Relaxed structures: Ag2RhBr6

One point defect at a time was put into Ag2RhBr6: Br vacancy; O interstitial. The perfect cell has 27 atoms. Its lattice was held, and the atoms relaxed.

Ag2RhBr6 (P-31m), relaxed in LDA (SIESTA):
{"group": "P-31m", "cell": {"a": 6.677, "c": 5.791}, "sites": [["Ag", "2c", "1/3", "2/3", 0], ["Br", "6k", 0, 0.3008, 0.2479], ["Rh", "1a", 0, 0, 0]]}

A neutral Br vacancy in Ag2RhBr6 (P-31m), 27-atom cell, relaxed in r2SCAN+D3(BJ) (our DFT code):
26
Lattice="6.7788 0 6.0234 -3.3894 5.8707 6.0234 -3.3894 -5.8707 6.0234" pbc="T T T"
Br 1.079 -1.709 4.456
Br 4.836 0 4.524
Br 1.079 1.709 4.456
Br -2.006 0 4.557
Br -2.305 -4.13 4.668
Br -2.305 4.13 4.668
Ag 0.007 -3.862 5.959
Rh 0.052 0 5.951
Rh 6.718 0 5.982
Ag 0.007 3.862 5.959
Ag -3.404 -1.877 6.084
Ag -3.404 1.877 6.084
Br -0.948 -1.745 7.439
Br 2.084 0 7.405
Br -0.948 1.745 7.439
Br 0.969 -1.739 10.649
Br -2.097 0 10.617
Br 0.969 1.739 10.649
Ag 0.004 -3.879 12.063
Rh -0.077 0 12.093
Ag 0.004 3.879 12.063
Br 2.411 -4.14 13.489
Br -1.149 -1.736 13.527
Br -1.149 1.736 13.527
Br 2.411 4.14 13.489
Br 1.914 0 13.575

A neutral Br vacancy in Ag2RhBr6 (P-31m), 27-atom cell, relaxed in rVV10 (our DFT code):
26
Lattice="6.9102 0 5.9216 -3.4551 5.9844 5.9216 -3.4551 -5.9844 5.9216" pbc="T T T"
Br 1.104 -1.742 4.342
Br 1.104 1.742 4.342
Br -2.056 0 4.446
Br 4.895 0 4.411
Br -2.358 -4.21 4.558
Br -2.358 4.21 4.558
Rh 0.048 0 5.858
Rh 6.833 0 5.886
Ag -3.467 -1.933 5.981
Ag -3.467 1.933 5.981
Br 2.114 0 7.343
Br -0.975 -1.789 7.358
Br -0.975 1.789 7.358
Br 1.007 -1.779 10.417
Br -2.131 0 10.391
Br 1.007 1.779 10.417
Ag -3.452 -2.036 11.777
Ag -3.452 2.036 11.777
Ag 0.005 -3.961 11.863
Rh -0.061 0 11.878
Ag 0.005 3.961 11.863
Br 2.445 -4.218 13.315
Br -1.152 -1.778 13.331
Br -1.152 1.778 13.331
Br 2.445 4.218 13.315
Br 1.978 0 13.375

A neutral Br vacancy in Ag2RhBr6 (P-31m), 27-atom cell, relaxed in LDA (SIESTA):
26
Lattice="6.6769 0 5.7905 -3.3385 5.7824 5.7905 -3.3385 -5.7824 5.7905" pbc="T T T"
Br 1.077 -1.694 4.275
Br -1.987 0 4.349
Br 4.698 0 4.318
Br 1.077 1.694 4.275
Br -2.287 -4.05 4.438
Br -2.287 4.05 4.438
Rh 0.044 0 5.746
Rh 6.609 0 5.747
Ag -3.352 -1.865 5.837
Ag -3.352 1.865 5.837
Br -0.963 -1.738 7.197
Br 2.048 0 7.197
Br -0.963 1.738 7.197
Br 0.98 -1.73 10.191
Br -2.067 0 10.161
Br 0.98 1.73 10.191
Ag -3.336 -1.984 11.487
Ag -3.336 1.984 11.487
Ag 0.023 -3.833 11.623
Rh -0.06 0 11.613
Ag 0.023 3.833 11.623
Br 2.377 -4.063 13.02
Br -1.121 -1.729 13.026
Br -1.121 1.729 13.026
Br 2.377 4.063 13.02
Br 1.922 0 13.073

A neutral O interstitial in Ag2RhBr6 (P-31m), 27-atom cell, relaxed in r2SCAN+D3(BJ) (our DFT code):
28
Lattice="6.7788 0 6.0234 -3.3894 5.8707 6.0234 -3.3894 -5.8707 6.0234" pbc="T T T"
O -0.515 -0.918 1.624
Br -1.872 -0.11 4.357
Br -2.481 -4.015 4.483
Br 1.199 -1.683 4.495
Br 1.094 1.82 4.527
Br -2.288 4.32 4.689
Br 4.783 -0.098 4.829
Rh 0.077 0.035 5.916
Rh -3.317 -5.688 6.144
Ag 3.438 -1.977 6.181
Ag 0.034 3.936 6.153
Br -1.083 1.741 7.284
Br -0.94 -1.709 7.363
Br -1.207 -5.541 7.461
Br 2.025 0.088 7.47
Br 0.838 1.759 10.425
Br 0.955 -1.721 10.568
Br -2.092 -0.032 10.564
Ag 3.408 1.925 11.087
Ag -3.392 2.084 11.772
Ag 3.407 -1.816 11.967
Rh -0.051 0.045 11.994
Ag 0.005 -3.818 12.098
Br 2.014 0.132 13.372
Br 2.417 -3.865 13.532
Br -1.053 1.793 13.456
Br -1.005 -1.652 13.57
Br 2.382 3.224 13.554

A neutral O interstitial in Ag2RhBr6 (P-31m), 27-atom cell, relaxed in rVV10 (our DFT code):
28
Lattice="6.9102 0 5.9216 -3.4551 5.9844 5.9216 -3.4551 -5.9844 5.9216" pbc="T T T"
O -0.511 -0.954 1.628
Br -1.935 -0.11 4.234
Br -2.502 -4.078 4.393
Br 1.207 -1.708 4.367
Br 1.098 1.879 4.436
Br 4.881 -0.07 4.704
Rh 0.059 0.039 5.818
Rh -3.375 -5.803 6.049
Ag 3.496 -2.004 6.092
Ag 0.019 4.013 6.09
Br -1.141 1.77 7.204
Br -0.973 -1.75 7.279
Br -1.216 -5.683 7.395
Br 2.056 0.073 7.386
Br 0.83 1.825 10.213
Br -2.125 -0.059 10.337
Br 1.005 -1.744 10.35
Br -5.777 -1.563 10.464
Ag 3.466 1.998 10.748
Ag -3.433 2.108 11.566
Ag 3.464 -1.838 11.795
Rh -0.049 0.047 11.794
Ag 0.019 -3.907 11.896
Br 2.058 0.173 13.191
Br -1.108 1.811 13.283
Br 2.467 3.229 13.33
Br 2.472 -3.941 13.365
Br -0.999 -1.707 13.377

A neutral O interstitial in Ag2RhBr6 (P-31m), 27-atom cell, relaxed in LDA (SIESTA):
28
Lattice="6.6769 0 5.7905 -3.3385 5.7824 5.7905 -3.3385 -5.7824 5.7905" pbc="T T T"
O -0.498 -0.89 1.618
Br -1.851 -0.103 4.109
Br -2.413 -3.942 4.277
Br 1.196 -1.658 4.253
Br 1.078 1.835 4.33
Br -2.281 4.252 4.453
Br 4.691 -0.051 4.608
Rh 0.074 0.031 5.668
Rh -3.27 -5.593 5.919
Ag 3.379 -1.946 5.945
Ag 0.01 3.886 5.911
Br -1.11 1.706 7.026
Br -0.941 -1.712 7.086
Br 1.997 0.067 7.216
Br 0.838 1.767 10.001
Br 0.99 -1.688 10.123
Br -2.055 -0.056 10.084
Ag 3.379 1.877 10.748
Ag -3.322 2.033 11.279
Ag 3.364 -1.759 11.497
Rh -0.055 0.044 11.529
Ag 0.022 -3.766 11.643
Br 1.978 0.161 12.915
Br -4.497 0.286 13.005
Br -1.103 1.752 12.974
Br 2.395 -3.762 13.057
Br -0.989 -1.661 13.065
Br 2.333 3.107 13.075
